Relaxed structures: Mn2CrCGe

Films of Mn2CrCGe with (100) faces were cut to different thicknesses. Each has the bulk's composition, and bare surfaces. Indices refer to the conventional cell of the ordered crystal (I4/mcm). The in-plane lattice was held at the bulk's, and all atoms relaxed.

The (100) surface of Mn2CrCGe (I4/mcm), 5.2 Å film, spin-polarized, relaxed in PBEsol (doubtful):
20
Lattice="5.1911 0 0 0 7.965 0 0 0 17.4722" pbc="T T F"
Mn 4.038 0 6.628
Mn 1.153 3.983 6.628
Ge 0 1.991 6.973
Ge 0 5.974 6.973
C 2.461 0 7.528
C 2.73 3.983 7.528
Cr 2.596 1.991 7.929
Cr 2.596 5.974 7.929
Mn 0.731 0 8.21
Mn 4.46 3.983 8.21
Mn 3.327 0 9.262
Mn 1.865 3.983 9.262
Cr 0 1.991 9.543
Cr 0 5.974 9.543
C 5.057 0 9.944
C 0.134 3.983 9.944
Ge 2.596 1.991 10.499
Ge 2.596 5.974 10.499
Mn 1.443 0 10.844
Mn 3.748 3.983 10.844

The (100) surface of Mn2CrCGe (I4/mcm), 7.8 Å film, spin-polarized, relaxed in PBEsol:
30
Lattice="5.1911 0 0 0 7.965 0 0 0 20.0676" pbc="T T F"
Mn 4.202 0 6.618
Mn 0.989 3.983 6.618
C 2.519 0 7.325
C 2.672 3.983 7.325
Ge 0 1.991 7.425
Ge 0 5.974 7.425
Cr 2.596 1.991 7.574
Cr 2.596 5.974 7.574
Mn 0.972 0 8.395
Mn 4.219 3.983 8.395
Mn 3.563 0 9.061
Mn 1.628 3.983 9.061
C 0 0 10.034
Cr 0 1.991 10.034
Ge 2.596 1.991 10.034
C 0 3.983 10.034
Cr 0 5.974 10.034
Ge 2.596 5.974 10.034
Mn 1.628 0 11.006
Mn 3.563 3.983 11.006
Mn 4.219 0 11.673
Mn 0.972 3.983 11.673
Cr 2.596 1.991 12.493
Cr 2.596 5.974 12.493
Ge 0 1.991 12.642
Ge 0 5.974 12.642
C 2.672 0 12.743
C 2.519 3.983 12.743
Mn 0.989 0 13.449
Mn 4.202 3.983 13.449

The (100) surface of Mn2CrCGe (I4/mcm), 10.4 Å film, spin-polarized, relaxed in PBEsol:
40
Lattice="5.1911 0 0 0 7.965 0 0 0 22.6631" pbc="T T F"
Mn 4.179 0 6.62
Mn 1.012 3.983 6.62
C 2.505 0 7.338
C 2.686 3.983 7.338
Ge 0 1.991 7.399
Ge 0 5.974 7.399
Cr 2.596 1.991 7.606
Cr 2.596 5.974 7.606
Mn 0.95 0 8.384
Mn 4.242 3.983 8.384
Mn 3.524 0 9.073
Mn 1.668 3.983 9.073
C 5.161 0 10.02
Cr 0 1.991 10.002
C 0.031 3.983 10.02
Cr 0 5.974 10.002
Ge 2.596 1.991 10.093
Ge 2.596 5.974 10.093
Mn 1.607 0 10.997
Mn 3.584 3.983 10.997
Mn 4.203 0 11.666
Mn 0.988 3.983 11.666
C 2.565 0 12.643
Ge 0 1.991 12.57
C 2.626 3.983 12.643
Ge 0 5.974 12.57
Cr 2.596 1.991 12.661
Cr 2.596 5.974 12.661
Mn 0.928 0 13.59
Mn 4.263 3.983 13.59
Mn 3.545 0 14.28
Mn 1.646 3.983 14.28
Cr 0 1.991 15.057
Cr 0 5.974 15.057
C 5.1 0 15.326
Ge 2.596 1.991 15.264
C 0.091 3.983 15.326
Ge 2.596 5.974 15.264
Mn 1.583 0 16.043
Mn 3.608 3.983 16.043
